Relaxed structures: Im-3m Cs(100) on P4mm BaTiO3(100)

2 cells of Cs(100) on 5 of BaTiO3(100), with [011] along [02-1]; the film is strained by +3.6% and +2.1% in the plane and −0.7% along its normal. The learned potential PET-MAD placed the film on the substrate, for up to three pairs of terminations. DFT then relaxed up to 6 Å on each side of the interface, with the rest of the substrate held and the rest of the film rigid, and the same atoms of each slab alone.

The interface (Ba25Cs8O75Ti25), relaxed in r2SCAN+rVV10:
133
Lattice="-7.9523 4.0379 0 -3.9762 -8.0758 0 0 0 40.32" pbc="T T F"
O -5.971 -6.108 6.505
O -9.947 -2.07 6.505
O -5.971 -2.07 6.505
O -1.995 -2.07 6.505
O -5.971 1.968 6.505
Ba -3.967 -8.055 6.55
Ba -7.943 -4.018 6.55
Ba -3.967 -4.018 6.55
Ba -7.943 0.02 6.55
Ba -3.966 0.02 6.55
O -3.985 -6.096 8.416
Ti -5.949 -6.001 8.398
O -9.943 -4.107 8.408
O -5.966 -4.107 8.408
O -7.961 -2.058 8.416
O -3.985 -2.058 8.416
Ti -9.925 -1.964 8.398
Ti -5.949 -1.964 8.398
Ti -1.972 -1.964 8.398
O -9.943 -0.069 8.408
O -5.966 -0.069 8.408
O -1.99 -0.069 8.408
O -7.961 1.98 8.416
O -3.985 1.98 8.416
Ti -5.949 2.074 8.398
O -5.966 -6.103 10.445
O -9.943 -2.065 10.445
O -5.966 -2.065 10.445
O -1.99 -2.065 10.445
O -5.966 1.973 10.445
Ba -3.973 -8.062 10.455
Ba -7.949 -4.024 10.455
Ba -3.973 -4.024 10.455
Ba -7.949 0.014 10.455
Ba -3.973 0.014 10.455
O -3.976 -6.101 12.416
Ti -5.964 -5.989 12.416
O -9.94 -4.123 12.416
O -5.964 -4.123 12.416
O -7.952 -2.064 12.416
O -3.976 -2.063 12.416
Ti -9.94 -1.951 12.416
Ti -5.964 -1.951 12.416
Ti -1.988 -1.951 12.416
O -9.94 -0.085 12.416
O -5.964 -0.085 12.416
O -1.988 -0.085 12.416
O -7.952 1.974 12.416
O -3.976 1.974 12.416
Ti -5.964 2.087 12.416
Ba -3.976 -8.063 14.404
O -5.964 -6.101 14.404
Ba -7.952 -4.025 14.404
Ba -3.976 -4.025 14.404
O -9.94 -2.064 14.404
O -5.964 -2.063 14.404
O -1.988 -2.063 14.404
Ba -7.952 0.013 14.404
Ba -3.976 0.013 14.404
O -5.964 1.974 14.404
O -3.976 -6.101 16.392
Ti -5.964 -5.989 16.392
O -9.94 -4.123 16.392
O -5.964 -4.123 16.392
O -7.952 -2.064 16.392
O -3.976 -2.063 16.392
Ti -9.94 -1.951 16.392
Ti -5.964 -1.951 16.392
Ti -1.988 -1.951 16.392
O -9.94 -0.085 16.392
O -5.964 -0.085 16.392
O -1.988 -0.085 16.392
O -7.952 1.974 16.392
O -3.976 1.974 16.392
Ti -5.964 2.087 16.392
Ba -3.976 -8.063 18.38
O -5.964 -6.101 18.38
Ba -7.952 -4.025 18.38
Ba -3.976 -4.025 18.38
O -9.94 -2.064 18.38
O -5.964 -2.063 18.38
O -1.988 -2.063 18.38
Ba -7.952 0.013 18.38
Ba -3.976 0.013 18.38
O -5.964 1.974 18.38
Ti -5.972 -6.017 20.298
Ti -9.949 -1.977 20.3
Ti -5.97 -1.983 20.299
Ti -1.994 -1.983 20.3
Ti -5.967 2.059 20.301
O -3.97 -6.113 20.404
O -9.936 -4.122 20.402
O -5.959 -4.118 20.399
O -7.941 -2.079 20.402
O -3.973 -2.078 20.401
O -9.937 -0.084 20.397
O -5.962 -0.088 20.403
O -1.988 -0.083 20.404
O -7.95 1.959 20.404
O -3.973 1.961 20.393
O -5.983 -6.093 22.425
Ba -7.945 -4.043 22.372
Ba -3.985 -4.04 22.387
O -9.916 -2.062 22.423
O -1.995 -2.09 22.43
Ba -7.958 -0.022 22.379
Ba -3.994 -0.018 22.373
Ba -0.009 -0.014 22.362
O -5.944 1.952 22.427
O -5.945 -2.076 22.472
Ti -5.989 -6.049 24.229
Ti -10.007 -2.021 24.229
Ti -1.995 -1.957 24.237
Ti -6.004 2.08 24.231
Ti -6.004 -1.98 24.299
O -3.942 -6.161 24.427
O -9.898 -4.157 24.419
O -1.968 -0.122 24.417
O -7.905 1.904 24.448
O -5.93 -4.215 24.533
O -7.882 -2.137 24.547
O -9.896 -0.188 24.523
O -5.92 -0.145 24.54
O -3.943 1.91 24.529
O -3.882 -2.142 24.569
Cs -3.967 -4.263 26.733
Cs -8.109 -4.103 26.737
Cs -3.786 -0.059 26.742
Cs -7.945 0.101 26.731
Cs -5.947 -2.045 30.947
Cs -7.935 4.012 30.947
Cs -9.923 -0.022 34.002
Cs -3.958 1.997 34.002

The strained slab of Im-3m Cs(100) alone (Cs8), relaxed in r2SCAN+rVV10:
8
Lattice="-7.9523 4.0379 0 -3.9762 -8.0758 0 0 0 22.4" pbc="T T F"
Cs -5.919 -2.053 6.648
Cs -7.907 3.988 6.656
Cs -7.933 -6.064 9.646
Cs -9.914 -0.014 9.648
Cs -5.967 -2.043 12.697
Cs -7.955 4.014 12.697
Cs -9.943 -0.02 15.752
Cs -3.978 1.999 15.752

The interface (Ba25Cs8O75Ti25), relaxed in r2SCAN+rVV10:
133
Lattice="-7.9523 4.0379 0 -3.9762 -8.0758 0 0 0 43.2" pbc="T T F"
O -3.88 -6.147 6.911
O -9.894 -4.188 6.932
O -5.917 -4.189 6.932
O -7.856 -2.109 6.911
O -3.88 -2.109 6.911
O -9.893 -0.151 6.932
O -5.917 -0.151 6.932
O -1.941 -0.151 6.932
O -7.856 1.929 6.911
O -3.88 1.929 6.911
Ti -6.04 -5.98 7.043
Ti -10.016 -1.942 7.043
Ti -6.04 -1.942 7.043
Ti -2.064 -1.942 7.043
Ti -6.04 2.096 7.043
Ba -7.971 -4.029 8.843
Ba -3.995 -4.029 8.843
Ba -7.971 0.009 8.843
Ba -3.995 0.009 8.843
Ba -0.019 0.009 8.843
O -5.942 -6.109 8.923
O -9.918 -2.072 8.923
O -5.942 -2.072 8.923
O -1.966 -2.072 8.923
O -5.942 1.966 8.923
O -3.928 -6.114 10.911
Ti -6.033 -5.975 10.928
O -9.921 -4.141 10.913
O -5.945 -4.141 10.913
O -7.904 -2.076 10.911
O -3.928 -2.076 10.911
Ti -10.009 -1.937 10.928
Ti -6.033 -1.937 10.928
Ti -2.057 -1.937 10.928
O -9.921 -0.103 10.913
O -5.945 -0.103 10.913
O -1.969 -0.103 10.913
O -7.904 1.962 10.911
O -3.928 1.962 10.911
Ti -6.033 2.101 10.928
Ba -3.976 -8.063 12.896
O -5.964 -6.101 12.896
Ba -7.952 -4.025 12.896
Ba -3.976 -4.025 12.896
O -9.94 -2.064 12.896
O -5.964 -2.063 12.896
O -1.988 -2.063 12.896
Ba -7.952 0.013 12.896
Ba -3.976 0.013 12.896
O -5.964 1.974 12.896
O -3.976 -6.101 14.884
Ti -5.964 -5.989 14.884
O -9.94 -4.123 14.884
O -5.964 -4.123 14.884
O -7.952 -2.064 14.884
O -3.976 -2.063 14.884
Ti -9.94 -1.951 14.884
Ti -5.964 -1.951 14.884
Ti -1.988 -1.951 14.884
O -9.94 -0.085 14.884
O -5.964 -0.085 14.884
O -1.988 -0.085 14.884
O -7.952 1.974 14.884
O -3.976 1.974 14.884
Ti -5.964 2.087 14.884
Ba -3.976 -8.063 16.872
O -5.964 -6.101 16.872
Ba -7.952 -4.025 16.872
Ba -3.976 -4.025 16.872
O -9.94 -2.064 16.872
O -5.964 -2.063 16.872
O -1.988 -2.063 16.872
Ba -7.952 0.013 16.872
Ba -3.976 0.013 16.872
O -5.964 1.974 16.872
O -3.976 -6.101 18.86
Ti -5.964 -5.989 18.86
O -9.94 -4.123 18.86
O -5.964 -4.123 18.86
O -7.952 -2.064 18.86
O -3.976 -2.063 18.86
Ti -9.94 -1.951 18.86
Ti -5.964 -1.951 18.86
Ti -1.988 -1.951 18.86
O -9.94 -0.085 18.86
O -5.964 -0.085 18.86
O -1.988 -0.085 18.86
O -7.952 1.974 18.86
O -3.976 1.974 18.86
Ti -5.964 2.087 18.86
Ba -3.98 -8.066 20.819
Ba -7.957 -4.031 20.825
Ba -3.983 -4.025 20.817
O -9.944 -2.076 20.829
O -5.961 -2.065 20.831
O -1.979 -2.058 20.83
Ba -7.953 0.01 20.816
Ba -3.978 0.015 20.825
O -5.972 -6.097 20.852
O -5.951 1.974 20.851
O -7.946 -2.055 22.846
O -3.962 -2.051 22.846
O -9.942 -0.069 22.838
O -3.978 -6.095 22.851
Ti -5.983 -5.991 22.892
O -9.938 -4.121 22.876
O -5.963 -4.108 22.868
Ti -9.972 -1.967 22.862
Ti -5.983 -1.96 22.872
Ti -1.997 -1.957 22.864
O -5.961 -0.06 22.868
O -1.983 -0.057 22.873
O -7.933 1.979 22.851
O -3.965 1.978 22.905
Ti -5.982 2.058 22.891
Ba -3.981 -8.063 24.713
Ba -7.972 -3.986 24.748
Ba -3.95 -3.977 24.716
O -9.95 -2.061 24.74
O -5.955 -2.07 24.748
O -1.964 -2.078 24.741
Ba -8.001 -0.03 24.711
Ba -3.975 -0.018 24.749
O -5.931 -6.081 24.836
O -5.988 1.953 24.835
Cs -5.476 -5.756 27.85
Cs -6.495 1.697 27.86
Cs -8.83 -2.581 30.412
Cs -3.156 -1.48 30.412
Cs -5.002 -5.062 33.133
Cs -6.99 0.994 33.133
Cs -8.978 -3.039 36.188
Cs -3.013 -1.02 36.188
